Relaxed crystal structures

ZrRu2B (Fm-3m), relaxed in r2SCAN:
{"group": "Fm-3m", "cell": {"a": 6.01}, "sites": [["Ru", "8c", 0.25, 0.25, 0.25], ["Zr", "4a", 0, 0, 0], ["B", "4b", 0.5, 0.5, 0.5]]}
